Relaxed structures from a DFT study of a free-standing (100) film of 6 cation layers cut from tetragonal (P42/nmc) Hf0.5Zr0.5O2; indexed on a 3.6 × 3.6 × 5.2 Å cell, Hf and Zr in alternate planes, bare

They can include metastable forms, forms that only their symmetry keeps from distorting, and reference structures, such as a clean host or a free molecule. Many lattices were held, and may come from another functional. Learned potentials proposed many of the starting structures, and made any amorphous part.

A film (6 Hf, 24 O and 6 Zr atoms), relaxed in r2SCAN+rVV10:
36
Lattice="5.1805 0 0 0 7.1601 0 0 0 23.4" pbc="T T F"
O 0.557 1.763 7.016
O 0.575 5.396 7.021
O 2.99 1.772 7.074
O 2.995 5.389 7.086
Hf 1.706 0.01 7.422
Zr 1.706 3.567 7.398
Hf 4.349 1.782 8.562
Zr 4.36 5.378 8.559
O 0.284 3.562 8.809
O 0.309 0.017 8.86
O 2.987 0.019 8.974
O 2.967 3.56 8.973
O 4.011 1.813 10.705
O 3.985 5.347 10.712
O 1.521 1.806 10.849
O 1.484 5.351 10.822
Hf 2.551 3.589 11.071
Zr 2.528 7.149 11.068
Zr 0.057 1.8 12.331
Hf 0.035 5.36 12.329
O 1.102 3.597 12.578
O 1.064 7.142 12.551
O 3.781 3.601 12.688
O 3.755 7.135 12.695
O 4.779 1.769 14.426
O 4.8 5.388 14.427
O 2.277 1.771 14.539
O 2.302 5.386 14.591
Hf 3.418 0.006 14.838
Zr 3.407 3.57 14.841
Hf 0.88 1.778 15.977
Zr 0.88 5.381 16.002
O 4.777 0.016 16.326
O 4.772 3.559 16.314
O 2.03 0.025 16.384
O 2.012 3.552 16.378
